Relaxed point defects in BaCaAu4O8 (I-4)

Each is one defect in a periodic cell, named by the atoms that it adds and removes. Nearby atoms may have rearranged, and its site needn't be the most stable one. Unless it was free, the lattice is the bulk crystal's, which may come from another functional.

One interstitial Au atom (Au21Ba5Ca5O40, charge +1), loosely relaxed in r2SCAN:
71
Lattice="0 0 -10.197 9.3524 3.1175 -5.0985 3.1175 -9.3524 -5.0985" pbc="T T T"
O 11.41 -4.828 -18.324
Ca 9.424 -6.228 -17.847
O 10.758 -2.029 -17.441
Au 6.314 -7.826 -16.519
O 10.695 -5.421 -15.828
O 8.025 -7.167 -15.737
Ba 9.422 -3.064 -15.359
O 7.328 -4.729 -15.028
O 5.43 -8.067 -14.737
Au 6.249 -3.107 -14.665
Au 4.715 -6.334 -14.016
Au 7.799 -6.301 -13.957
Au 10.944 -6.291 -14.029
Au 7.807 0.115 -14.023
O 4.201 -4.554 -13.204
O 10.396 -4.516 -13.238
O 8.333 -1.664 -13.221
O 4.838 -7.301 -12.27
O 7.614 -5.177 -12.289
O 4.897 -1.058 -12.302
O 7.679 1.083 -12.278
Ca 6.252 -3.128 -12.051
Au 3.05 -7.817 -11.484
Au 3.155 -4.686 -11.499
Au 9.405 -4.649 -11.504
Au 3.107 -1.575 -11.504
Au 9.353 -1.534 -11.5
Au 9.462 1.6 -11.488
O 11.12 -3.93 -10.755
O 1.39 -2.285 -10.748
O 4.82 -4.028 -10.629
O 7.684 -2.199 -10.639
Ba 6.306 0.046 -10.151
Ba 6.2 -6.27 -10.132
O 3.9 -7.6 -9.674
O 2.294 -4.886 -9.701
O 8.529 -4.892 -9.717
O 3.992 -1.335 -9.719
O 10.205 -1.34 -9.694
O 8.609 1.375 -9.682
Au 1.605 -3.165 -8.952
Au 10.914 -3.055 -8.953
Au 7.882 -3.186 -8.915
Au 4.63 -3.038 -8.908
O 5.029 -4.854 -8.127
O 1.114 -1.391 -8.121
O 7.475 -1.369 -8.137
O 7.355 -7.557 -8.001
O 5.166 1.334 -8.012
Ca 3.078 -6.284 -7.658
Ca 9.426 0.065 -7.661
Ca 3.089 0.014 -7.643
O 7.963 -4.28 -7.268
O 4.542 -1.939 -7.266
O 4.546 -8.274 -7.2
O 1.754 -4.189 -7.24
O 7.966 2.049 -7.204
Au 6.192 -4.908 -6.537
Au 6.316 -1.309 -6.549
Au 6.196 1.607 -6.325
O 4.479 -5.52 -5.655
O 8.028 -0.697 -5.668
O 1.815 -0.796 -5.63
O 4.483 0.958 -5.538
Ba 3.083 -3.158 -5.156
O 5.181 -1.486 -4.842
O 7.078 1.844 -4.541
Au 1.568 0.067 -3.828
Au 4.715 0.081 -3.764
O 2.115 -1.708 -3.042
Ba 0.02 0.005 -0.023

One interstitial Au atom (Au21Ba5Ca5O40, charge +2, atomic moments summing to 0.9 μB), loosely relaxed in r2SCAN:
71
Lattice="0 0 -10.197 9.3524 3.1175 -5.0985 3.1175 -9.3524 -5.0985" pbc="T T T"
O 11.446 -4.862 -18.306
Ca 9.412 -6.193 -17.81
O 10.757 -2.042 -17.39
Au 6.349 -7.735 -16.535
O 10.672 -5.411 -15.82
O 8.046 -7.079 -15.728
Ba 9.346 -3.132 -15.282
O 5.38 -8.023 -14.825
O 7.051 -4.496 -14.756
Au 4.725 -6.351 -13.976
Au 10.915 -6.309 -14.042
Au 7.779 -6.182 -13.962
Au 7.823 0.042 -14.04
O 10.42 -4.545 -13.189
O 8.219 -1.76 -13.232
O 4.273 -4.598 -13.125
Ca 6.256 -3.172 -12.653
O 4.836 -7.357 -12.26
O 7.62 -5.168 -12.252
O 7.613 0.97 -12.293
O 4.899 -1.099 -12.229
Au 3.028 -7.787 -11.456
Au 9.405 -4.682 -11.463
Au 3.076 -1.583 -11.492
Au 9.202 -1.641 -11.494
Au 9.346 1.558 -11.524
Au 3.178 -4.689 -11.449
O 4.861 -3.929 -10.703
O 11.096 -3.941 -10.701
O 7.521 -2.387 -10.714
O 1.374 -2.303 -10.733
Ba 12.462 -6.225 -10.269
Ba 6.188 -6.208 -10.168
Ba 6.274 -0.032 -10.135
O 2.284 -4.887 -9.673
O 8.541 -4.939 -9.667
O 3.946 -1.392 -9.681
O 8.529 1.345 -9.715
O 3.831 -7.491 -9.619
O 9.991 -1.453 -9.649
Au 1.564 -3.183 -8.929
Au 7.808 -3.243 -8.913
Au 4.662 -3.101 -8.903
Au 10.832 -3.12 -8.887
O 5.155 -4.86 -8.077
O 7.382 -1.454 -8.096
O 1.052 -1.403 -8.128
Ca 3.045 0.079 -8.083
O 7.423 -7.511 -7.974
O 5.159 1.4 -8.021
Ca 3.067 -6.247 -7.69
Ca 9.368 -0.002 -7.632
O 7.993 1.999 -7.255
O 4.557 -8.174 -7.155
O 1.63 -4.216 -7.201
O 7.963 -4.209 -7.173
O 4.628 -2.223 -7.119
Au 6.195 -4.726 -6.361
Au 6.385 -1.519 -6.399
Au 6.266 1.58 -6.348
O 8.075 -0.768 -5.658
O 4.533 -5.538 -5.607
O 1.5 -0.521 -5.644
Au 3.436 -0.975 -5.546
O 4.652 1.086 -5.364
Ba 2.977 -3.665 -4.958
O 5.319 -1.602 -4.677
O 7.174 1.786 -4.573
Au 1.439 0.171 -3.743
Au 4.91 0.111 -3.612
O 2.052 -1.644 -3.033

O in place of one Ba atom (Au20Ba4Ca5O41, charge +2), loosely relaxed in r2SCAN:
70
Lattice="0 0 -10.197 9.3524 3.1175 -5.0985 3.1175 -9.3524 -5.0985" pbc="T T T"
O 11.387 -4.813 -18.276
Ca 9.411 -6.234 -17.911
O 10.772 -2.053 -17.427
Au 6.29 -7.788 -16.563
O 7.974 -7.061 -15.792
O 10.693 -5.405 -15.806
Ba 9.328 -3.089 -15.312
O 5.422 -8.005 -14.801
O 7.043 -4.478 -14.787
Au 4.68 -6.337 -14.048
Au 7.769 -6.162 -14.013
Au 10.944 -6.21 -14.012
Au 7.768 0.099 -14.028
O 4.189 -4.571 -13.219
O 10.411 -4.448 -13.204
O 8.27 -1.661 -13.209
Ca 6.22 -3.11 -12.746
O 4.817 -7.318 -12.308
O 7.653 -5.146 -12.292
O 4.787 -1.074 -12.279
O 7.616 1.059 -12.275
Au 3.058 -7.817 -11.484
Au 3.184 -4.65 -11.498
Au 9.414 -4.638 -11.468
Au 3.017 -1.571 -11.461
Au 9.284 -1.579 -11.49
Au 9.38 1.574 -11.466
O 11.108 -3.968 -10.701
O 4.878 -3.923 -10.726
O 1.34 -2.31 -10.719
O 7.584 -2.289 -10.714
Ba 6.209 -6.229 -10.191
Ba 6.222 -0.002 -10.177
O 3.934 -7.614 -9.693
O 8.525 -4.885 -9.69
O 2.285 -4.839 -9.722
O 3.897 -1.35 -9.673
O 10.189 -1.398 -9.711
O 8.518 1.408 -9.641
Au 1.546 -3.16 -8.94
Au 7.812 -3.176 -8.926
Au 10.902 -3.102 -8.935
Au 4.647 -3.049 -8.924
O 7.323 -7.658 -8.078
O 5.156 -4.815 -8.107
O 1.032 -1.454 -8.074
O 7.339 -1.399 -8.092
O 5.19 1.443 -8.077
Ca 2.989 -0.023 -7.749
Ca 3.122 -6.314 -7.556
Ca 9.422 -0.022 -7.614
O 4.598 -8.256 -7.253
O 1.684 -4.188 -7.232
O 7.932 -4.186 -7.204
O 4.535 -2.031 -7.205
O 7.972 2.172 -7.082
Au 6.166 -4.703 -6.386
Au 6.301 -1.522 -6.382
Au 6.122 1.556 -6.315
O 8.82 2.739 -6.171
O 4.464 -5.445 -5.633
O 1.738 -0.833 -5.615
O 7.999 -0.758 -5.635
O 4.452 0.793 -5.6
Ba 3.123 -3.122 -5.132
O 5.42 -1.772 -4.585
O 7.008 1.759 -4.56
Au 4.692 -0.076 -3.805
Au 1.552 0.045 -3.83
O 2.048 -1.719 -3.006

O in place of one Ba atom (Au20Ba4Ca5O41, charge -2), loosely relaxed in r2SCAN:
70
Lattice="0 0 -10.197 9.3524 3.1175 -5.0985 3.1175 -9.3524 -5.0985" pbc="T T T"
O 11.415 -4.79 -18.324
Ca 9.475 -6.197 -17.976
O 10.781 -2.005 -17.384
Au 6.323 -7.755 -16.574
O 10.667 -5.322 -15.871
O 8.017 -7.013 -15.789
Ba 9.347 -3.047 -15.304
O 5.433 -8.002 -14.803
O 7.064 -4.423 -14.773
Au 10.844 -6.221 -14.087
Au 4.696 -6.323 -14.033
Au 7.737 -6.147 -13.997
Au 7.756 0.134 -14.039
O 4.218 -4.518 -13.203
O 10.36 -4.453 -13.206
O 8.269 -1.666 -13.218
Ca 6.237 -3.096 -12.734
O 4.85 -7.317 -12.295
O 7.597 -5.14 -12.258
O 4.882 -1.052 -12.253
O 7.623 1.116 -12.303
Au 3.055 -7.793 -11.503
Au 3.216 -4.661 -11.469
Au 9.401 -4.639 -11.456
Au 9.269 -1.564 -11.472
Au 9.418 1.588 -11.501
Au 3.089 -1.564 -11.435
O 4.923 -3.928 -10.704
O 11.086 -3.897 -10.709
O 1.453 -2.374 -10.667
O 7.547 -2.272 -10.71
Ba 6.2 -6.255 -10.162
Ba 6.248 0.052 -10.177
O 3.906 -7.609 -9.675
O 2.354 -4.934 -9.666
O 8.516 -4.871 -9.668
O 10.137 -1.331 -9.674
O 8.505 1.433 -9.722
O 3.976 -1.341 -9.647
Au 1.629 -3.229 -8.887
Au 7.796 -3.155 -8.91
Au 4.669 -3.063 -8.897
Au 10.89 -3.032 -8.92
O 7.36 -7.628 -8.092
O 5.153 -4.848 -8.088
O 1.119 -1.469 -8.088
O 7.279 -1.382 -8.095
O 5.049 1.406 -8.094
Ca 2.963 -0.004 -7.781
Ca 3.103 -6.373 -7.516
Ca 9.456 0.145 -7.446
O 7.751 1.941 -7.343
O 4.588 -8.218 -7.231
O 1.718 -4.253 -7.164
O 7.948 -4.168 -7.187
O 4.505 -2.068 -7.168
O 8.905 2.2 -6.551
Au 6.173 -4.686 -6.369
Au 6.277 -1.529 -6.37
Au 6.017 1.543 -6.336
O 4.465 -5.414 -5.611
O 1.762 -0.832 -5.613
O 7.975 -0.761 -5.632
O 4.345 0.763 -5.584
Ba 3.091 -3.126 -5.094
O 5.407 -1.79 -4.565
O 6.917 1.79 -4.571
Au 4.691 -0.076 -3.792
Au 1.554 0.061 -3.805
O 2.123 -1.711 -2.995

O in place of one Ba atom (Au20Ba4Ca5O41, charge -1, atomic moments summing to 0.9 μB), loosely relaxed in r2SCAN:
70
Lattice="0 0 -10.197 9.3524 3.1175 -5.0985 3.1175 -9.3524 -5.0985" pbc="T T T"
O 11.407 -4.83 -18.307
Ca 9.417 -6.218 -17.915
O 10.782 -2.057 -17.389
Au 6.299 -7.765 -16.578
O 8.007 -7.025 -15.798
O 10.678 -5.391 -15.83
Ba 9.344 -3.059 -15.3
O 5.402 -8.01 -14.813
O 7.062 -4.443 -14.779
Au 4.684 -6.323 -14.046
Au 7.759 -6.151 -14.003
Au 10.934 -6.207 -14.037
Au 7.751 0.116 -14.015
O 4.207 -4.521 -13.212
O 10.401 -4.443 -13.213
O 8.275 -1.679 -13.212
Ca 6.226 -3.108 -12.749
O 4.822 -7.313 -12.306
O 7.617 -5.137 -12.274
O 4.82 -1.072 -12.275
O 7.606 1.068 -12.26
Au 3.052 -7.813 -11.491
Au 3.206 -4.659 -11.477
Au 9.41 -4.621 -11.467
Au 3.022 -1.582 -11.468
Au 9.28 -1.568 -11.475
Au 9.395 1.567 -11.471
O 11.118 -3.951 -10.71
O 4.903 -3.916 -10.716
O 1.364 -2.398 -10.735
O 7.563 -2.274 -10.711
Ba 6.202 -6.233 -10.185
Ba 6.207 0.022 -10.182
O 3.925 -7.588 -9.68
O 2.342 -4.908 -9.673
O 8.517 -4.871 -9.685
O 10.164 -1.355 -9.674
O 3.907 -1.343 -9.677
O 8.523 1.397 -9.633
Au 1.569 -3.209 -8.92
Au 7.815 -3.157 -8.919
Au 10.905 -3.079 -8.928
Au 4.65 -3.041 -8.917
O 7.335 -7.638 -8.099
O 5.165 -4.817 -8.103
O 1.011 -1.462 -8.108
O 7.335 -1.368 -8.096
O 5.142 1.428 -8.07
Ca 2.944 -0.015 -7.792
Ca 3.131 -6.316 -7.55
Ca 9.471 -0.052 -7.624
O 4.564 -8.252 -7.232
O 1.711 -4.212 -7.186
O 7.96 -4.171 -7.193
O 4.521 -2.022 -7.198
O 7.867 2.202 -7.103
Au 6.18 -4.686 -6.378
Au 6.298 -1.505 -6.383
Au 6.064 1.563 -6.28
O 8.956 2.344 -6.344
O 4.469 -5.414 -5.628
O 1.76 -0.826 -5.641
O 7.994 -0.736 -5.636
O 4.388 0.779 -5.604
Ba 3.116 -3.119 -5.12
O 5.417 -1.779 -4.587
O 6.94 1.793 -4.521
Au 4.684 -0.077 -3.806
Au 1.552 0.064 -3.829
O 2.055 -1.725 -3.022

O in place of one Ca atom (Au20Ba5Ca4O41, charge +2), loosely relaxed in r2SCAN:
70
Lattice="0 0 -10.197 9.3524 3.1175 -5.0985 3.1175 -9.3524 -5.0985" pbc="T T T"
O 11.336 -4.782 -18.27
Ca 9.351 -6.231 -17.82
O 10.801 -1.95 -17.408
Au 6.351 -7.816 -16.587
O 8.004 -7.007 -15.803
O 10.675 -5.454 -15.794
Ba 9.469 -3.046 -15.247
O 5.458 -8.02 -14.793
O 7.163 -4.462 -14.72
Au 10.917 -6.399 -14.039
Au 4.76 -6.319 -14.002
Au 7.766 -6.204 -13.98
Au 7.759 0.097 -14.025
O 4.267 -4.555 -13.184
O 8.221 -1.676 -13.196
O 10.257 -4.663 -13.128
O 11.301 -3.739 -13.14
Ca 6.236 -3.134 -12.734
O 4.793 -7.371 -12.306
O 4.877 -1.134 -12.308
O 7.6 1.112 -12.301
O 7.519 -5.264 -12.233
Au 3.032 -7.877 -11.483
Au 3.215 -4.585 -11.492
Au 3.087 -1.593 -11.514
Au 9.247 -1.539 -11.496
Au 9.392 1.592 -11.525
Au 9.237 -4.725 -11.352
O 1.339 -2.19 -10.775
O 4.915 -3.903 -10.693
O 7.603 -2.349 -10.704
O 10.889 -4.002 -10.584
Ba 6.218 -0.018 -10.205
Ba 6.08 -6.282 -10.086
O 3.98 -7.795 -9.761
O 2.232 -4.678 -9.791
O 3.878 -1.36 -9.688
O 10.149 -1.332 -9.708
O 8.584 1.305 -9.705
O 8.381 -4.919 -9.582
Au 1.506 -3.043 -8.985
Au 7.828 -3.138 -8.871
Au 4.701 -3.004 -8.905
Au 10.83 -3.021 -8.888
O 0.979 -1.292 -8.169
O 7.384 -7.681 -8.085
O 5.407 -4.663 -8.072
O 7.373 -1.344 -8.097
O 5.126 1.364 -8.098
Ca 3.097 -0.002 -7.655
Ca 9.381 0.014 -7.663
O 4.694 -8.531 -7.219
O 1.542 -3.916 -7.221
O 4.565 -1.969 -7.213
O 7.929 1.968 -7.214
O 8.04 -4.069 -7.124
Au 6.336 -1.507 -6.384
Au 6.148 1.519 -6.377
Au 6.302 -4.624 -6.314
O 1.784 -0.917 -5.679
O 8.029 -0.801 -5.599
O 4.45 0.829 -5.584
O 4.662 -5.388 -5.539
Ba 3.097 -9.215 -5.197
Ba 3.165 -3.258 -5.217
O 5.423 -1.79 -4.623
O 7.066 1.791 -4.615
Au 1.621 -0.074 -3.882
Au 4.725 -0.098 -3.827
O 2.166 -1.811 -3.076

O in place of one Ca atom (Au20Ba5Ca4O41, charge +4), loosely relaxed in r2SCAN:
70
Lattice="0 0 -10.197 9.3524 3.1175 -5.0985 3.1175 -9.3524 -5.0985" pbc="T T T"
O 11.348 -4.771 -18.262
Ca 9.359 -6.235 -17.827
O 10.806 -1.958 -17.423
Au 6.342 -7.806 -16.59
O 7.988 -7.007 -15.799
O 10.695 -5.446 -15.785
Ba 9.448 -3.056 -15.261
O 5.456 -8.003 -14.8
O 7.155 -4.469 -14.737
Au 10.928 -6.389 -14.036
Au 4.758 -6.308 -14.006
Au 7.774 -6.197 -13.985
Au 7.759 0.092 -14.029
O 4.26 -4.56 -13.17
O 8.222 -1.67 -13.195
O 10.321 -4.641 -13.111
O 11.377 -3.752 -13.077
Ca 6.225 -3.127 -12.739
O 4.791 -7.358 -12.315
O 7.544 -5.237 -12.253
O 4.855 -1.121 -12.314
O 7.613 1.101 -12.307
Au 3.04 -7.865 -11.48
Au 3.203 -4.593 -11.485
Au 3.078 -1.593 -11.511
Au 9.245 -1.547 -11.498
Au 9.392 1.587 -11.523
Au 9.247 -4.706 -11.363
O 1.345 -2.214 -10.767
O 4.893 -3.911 -10.684
O 7.603 -2.343 -10.703
O 10.898 -4.028 -10.573
Ba 6.213 -0.015 -10.202
Ba 6.094 -6.275 -10.097
O 3.986 -7.786 -9.763
O 2.222 -4.703 -9.787
O 3.874 -1.377 -9.693
O 10.15 -1.347 -9.719
O 8.571 1.312 -9.711
O 8.385 -4.912 -9.602
Au 1.508 -3.066 -8.981
Au 7.821 -3.141 -8.881
Au 4.69 -3.013 -8.903
Au 10.834 -3.026 -8.895
O 0.994 -1.319 -8.16
O 7.381 -7.687 -8.082
O 5.388 -4.664 -8.069
O 7.363 -1.361 -8.092
O 5.134 1.383 -8.092
Ca 3.096 0.002 -7.656
Ca 9.37 0.012 -7.664
O 4.694 -8.517 -7.221
O 1.536 -3.937 -7.221
O 4.572 -1.972 -7.218
O 7.922 1.975 -7.215
O 8.023 -4.083 -7.143
Au 6.329 -1.509 -6.382
Au 6.151 1.527 -6.374
Au 6.292 -4.626 -6.323
O 1.772 -0.906 -5.667
O 8.016 -0.801 -5.602
O 4.461 0.827 -5.586
O 4.656 -5.377 -5.535
Ba 3.11 -9.238 -5.186
Ba 3.157 -3.249 -5.213
O 5.419 -1.779 -4.624
O 7.063 1.782 -4.612
Au 1.612 -0.062 -3.877
Au 4.72 -0.093 -3.832
O 2.151 -1.791 -3.066

O in place of one Ca atom (Au20Ba5Ca4O41, charge -2), loosely relaxed in r2SCAN:
70
Lattice="0 0 -10.197 9.3524 3.1175 -5.0985 3.1175 -9.3524 -5.0985" pbc="T T T"
O 11.309 -4.798 -18.297
Ca 9.344 -6.174 -17.783
O 10.803 -1.926 -17.374
Au 6.365 -7.837 -16.583
O 8.028 -7.011 -15.788
O 10.639 -5.445 -15.799
Ba 9.535 -2.992 -15.189
O 5.449 -8.066 -14.791
O 7.196 -4.45 -14.665
Au 10.89 -6.4 -14.029
Au 4.772 -6.345 -13.997
Au 7.742 -6.231 -13.953
Au 7.745 0.117 -14.016
O 10.102 -4.697 -13.171
O 4.288 -4.555 -13.214
O 11.133 -3.724 -13.198
O 8.199 -1.666 -13.184
Ca 6.266 -3.187 -12.711
O 4.802 -7.393 -12.279
O 4.932 -1.16 -12.308
O 7.565 1.15 -12.297
O 7.451 -5.35 -12.177
Au 3.018 -7.897 -11.489
Au 3.241 -4.565 -11.493
Au 3.112 -1.607 -11.54
Au 9.252 -1.519 -11.493
Au 9.387 1.609 -11.545
Au 9.202 -4.778 -11.326
O 1.327 -2.149 -10.833
O 4.964 -3.902 -10.701
O 7.595 -2.364 -10.701
O 10.845 -3.925 -10.617
Ba 6.242 -0.021 -10.208
Ba 6.023 -6.304 -10.017
O 3.949 -7.833 -9.744
O 2.344 -4.625 -9.732
O 3.898 -1.331 -9.701
O 10.156 -1.291 -9.692
O 8.612 1.304 -9.709
O 8.365 -4.943 -9.516
Au 1.494 -2.983 -9.015
Au 7.839 -3.136 -8.85
Au 4.721 -2.993 -8.907
Au 10.817 -3.007 -8.875
O 0.903 -1.221 -8.226
O 7.417 -7.686 -8.07
O 5.435 -4.657 -8.056
O 7.398 -1.312 -8.099
O 5.094 1.306 -8.097
Ca 3.055 -0.016 -7.687
Ca 9.436 0.025 -7.688
O 4.714 -8.578 -7.238
O 1.544 -3.845 -7.222
O 4.569 -1.947 -7.218
O 7.918 1.937 -7.217
O 8.089 -4.02 -7.073
Au 6.349 -1.493 -6.387
Au 6.132 1.503 -6.377
Au 6.335 -4.608 -6.281
O 1.818 -0.958 -5.738
O 4.684 -5.451 -5.565
O 8.042 -0.791 -5.589
O 4.431 0.835 -5.567
Ba 3.061 -9.143 -5.271
Ba 3.193 -3.315 -5.264
O 5.424 -1.807 -4.632
O 7.067 1.817 -4.621
Au 1.656 -0.123 -3.918
Au 4.745 -0.11 -3.819
O 2.233 -1.883 -3.123

O in place of one Ca atom (Au20Ba5Ca4O41, charge +1, atomic moments summing to 2.7 μB), loosely relaxed in r2SCAN:
70
Lattice="0 0 -10.197 9.3524 3.1175 -5.0985 3.1175 -9.3524 -5.0985" pbc="T T T"
O 11.341 -4.776 -18.263
Ca 9.351 -6.228 -17.828
O 10.786 -1.949 -17.389
Au 6.349 -7.813 -16.586
O 8.012 -7.005 -15.807
O 10.675 -5.43 -15.787
Ba 9.424 -3.016 -15.304
O 5.464 -8.029 -14.785
O 7.168 -4.454 -14.723
Au 10.936 -6.405 -14.053
Au 4.766 -6.322 -13.996
Au 7.768 -6.2 -13.981
Au 7.752 0.096 -14.029
O 4.251 -4.556 -13.185
O 8.235 -1.689 -13.21
O 10.335 -4.66 -13.087
O 11.289 -3.688 -13.125
Ca 6.233 -3.141 -12.745
O 4.804 -7.372 -12.294
O 4.88 -1.13 -12.312
O 7.603 1.113 -12.302
O 7.509 -5.263 -12.225
Au 3.042 -7.88 -11.481
Au 3.204 -4.596 -11.478
Au 3.094 -1.607 -11.515
Au 9.25 -1.546 -11.497
Au 9.397 1.592 -11.528
Au 9.23 -4.71 -11.341
O 1.34 -2.206 -10.782
O 4.915 -3.914 -10.695
O 7.589 -2.337 -10.717
O 10.896 -3.993 -10.579
Ba 6.208 -0.016 -10.219
Ba 6.076 -6.283 -10.085
O 3.976 -7.802 -9.744
O 2.273 -4.71 -9.731
O 3.891 -1.367 -9.693
O 10.142 -1.323 -9.695
O 8.571 1.303 -9.712
O 8.377 -4.919 -9.589
Au 1.501 -3.05 -8.983
Au 7.814 -3.132 -8.888
Au 4.686 -3.02 -8.903
Au 10.82 -3.018 -8.876
O 0.975 -1.288 -8.174
O 7.378 -7.668 -8.09
O 5.38 -4.677 -8.064
O 7.356 -1.34 -8.111
O 5.139 1.364 -8.109
Ca 3.106 0 -7.654
Ca 9.381 0.008 -7.655
O 4.688 -8.538 -7.218
O 1.548 -3.914 -7.207
O 4.545 -1.982 -7.21
O 7.951 1.984 -7.217
O 8.033 -4.067 -7.14
Au 6.319 -1.499 -6.391
Au 6.161 1.524 -6.384
Au 6.294 -4.632 -6.316
O 1.797 -0.93 -5.684
O 4.65 -5.417 -5.552
O 8.022 -0.793 -5.615
O 4.458 0.842 -5.592
Ba 3.104 -9.212 -5.187
Ba 3.171 -3.272 -5.211
O 5.417 -1.792 -4.624
O 7.073 1.806 -4.613
Au 1.624 -0.088 -3.883
Au 4.731 -0.089 -3.831
O 2.175 -1.821 -3.076

O in place of one Ca atom (Au20Ba5Ca4O41, charge -1, atomic moments summing to 0.9 μB), loosely relaxed in r2SCAN:
70
Lattice="0 0 -10.197 9.3524 3.1175 -5.0985 3.1175 -9.3524 -5.0985" pbc="T T T"
O 11.323 -4.782 -18.284
Ca 9.344 -6.201 -17.814
O 10.777 -1.937 -17.38
Au 6.355 -7.822 -16.581
O 8.025 -6.999 -15.791
O 10.657 -5.423 -15.792
Ba 9.436 -2.995 -15.298
O 5.465 -8.043 -14.778
O 7.192 -4.443 -14.682
Au 10.913 -6.398 -14.06
Au 4.772 -6.332 -13.987
Au 7.771 -6.205 -13.959
Au 7.751 0.109 -14.028
O 4.259 -4.551 -13.201
O 11.282 -3.691 -13.174
O 8.218 -1.683 -13.212
O 10.325 -4.644 -13.079
Ca 6.234 -3.165 -12.73
O 4.812 -7.379 -12.268
O 4.896 -1.143 -12.313
O 7.579 1.125 -12.304
O 7.506 -5.291 -12.189
Au 3.031 -7.875 -11.482
Au 3.212 -4.588 -11.482
Au 3.09 -1.615 -11.528
Au 9.24 -1.526 -11.499
Au 9.388 1.601 -11.538
Au 9.233 -4.708 -11.327
O 1.322 -2.189 -10.808
O 4.928 -3.924 -10.69
O 7.567 -2.347 -10.72
O 10.891 -3.96 -10.585
Ba 6.199 -0.033 -10.223
Ba 6.034 -6.306 -10.036
O 3.939 -7.818 -9.719
O 2.294 -4.701 -9.723
O 3.879 -1.347 -9.691
O 10.138 -1.299 -9.697
O 8.56 1.311 -9.716
O 8.369 -4.925 -9.578
Au 1.497 -3.039 -8.993
Au 7.815 -3.132 -8.883
Au 4.697 -3.012 -8.899
Au 10.816 -3.002 -8.872
O 0.941 -1.269 -8.192
O 7.399 -7.677 -8.078
O 5.409 -4.683 -8.063
O 7.368 -1.328 -8.112
O 5.133 1.337 -8.106
Ca 3.08 -0.015 -7.666
Ca 9.422 0.03 -7.67
O 4.688 -8.549 -7.221
O 1.559 -3.927 -7.219
O 4.549 -1.963 -7.209
O 7.941 1.986 -7.226
O 8.065 -4.051 -7.123
Au 6.327 -1.497 -6.395
Au 6.154 1.522 -6.386
Au 6.313 -4.622 -6.298
O 1.803 -0.951 -5.711
O 4.669 -5.455 -5.564
O 8.027 -0.779 -5.617
O 4.456 0.839 -5.587
Ba 3.106 -9.195 -5.203
Ba 3.181 -3.301 -5.245
O 5.423 -1.799 -4.627
O 7.07 1.819 -4.616
Au 1.644 -0.11 -3.893
Au 4.738 -0.098 -3.827
O 2.205 -1.875 -3.107

O in place of one Au atom (Au19Ba5Ca5O41, charge +1, atomic moments summing to 1.7 μB), loosely relaxed in r2SCAN:
70
Lattice="0 0 -10.197 9.3524 3.1175 -5.0985 3.1175 -9.3524 -5.0985" pbc="T T T"
O 11.395 -4.834 -18.307
Ca 9.331 -6.229 -17.852
O 10.499 -2.119 -17.457
Au 6.27 -7.759 -16.576
O 7.978 -7.026 -15.828
O 10.68 -5.409 -15.816
Ba 9.36 -3.131 -15.267
Ba 9.351 3.073 -15.301
O 5.378 -7.983 -14.777
O 7.064 -4.441 -14.788
Au 10.921 -6.299 -14.029
Au 7.773 -6.157 -14.025
Au 7.759 0.079 -14.041
Au 4.746 -6.297 -13.922
O 10.443 -4.53 -13.18
O 8.327 -1.678 -13.217
O 4.345 -4.479 -12.996
Ca 6.375 -3.008 -12.802
O 4.841 -7.382 -12.257
O 7.656 -5.139 -12.299
O 4.788 -1.097 -12.31
O 7.643 1.1 -12.324
O 3.932 -4.532 -11.62
Au 3.037 -7.809 -11.47
Au 9.425 -4.662 -11.462
Au 3.019 -1.635 -11.484
Au 9.289 -1.559 -11.457
Au 9.421 1.585 -11.498
O 5.052 -3.86 -10.86
O 11.141 -3.933 -10.688
O 1.344 -2.413 -10.71
O 7.573 -2.293 -10.73
Ba 6.2 -6.253 -10.204
Ba 6.205 0.015 -10.233
O 3.904 -7.59 -9.672
O 8.523 -4.894 -9.683
O 3.918 -1.384 -9.71
O 10.15 -1.347 -9.664
O 8.517 1.357 -9.722
O 2.25 -4.931 -9.541
Au 4.625 -3.09 -8.965
Au 1.587 -3.239 -8.884
Au 7.788 -3.187 -8.936
Au 10.866 -3.065 -8.912
O 7.287 -7.653 -8.1
O 5.125 -4.849 -8.096
O 1.101 -1.452 -8.126
O 7.274 -1.408 -8.133
O 5.127 1.407 -8.126
Ca 3.097 -6.255 -7.587
Ca 3.115 -0.009 -7.639
Ca 9.305 0.029 -7.644
O 4.497 -8.282 -7.185
O 7.919 -4.195 -7.21
O 4.496 -2.11 -7.232
O 7.925 2.037 -7.206
O 1.726 -4.149 -7.11
Au 6.153 -4.683 -6.366
Au 6.276 -1.552 -6.411
Au 6.14 1.534 -6.398
O 1.766 -0.82 -5.614
O 7.968 -0.823 -5.639
O 4.441 0.806 -5.629
O 4.478 -5.359 -5.496
Ba 3.104 -3.098 -5.029
O 5.418 -1.772 -4.602
O 7.013 1.768 -4.602
Au 4.673 -0.073 -3.83
Au 1.515 0.06 -3.814
O 1.983 -1.73 -2.994
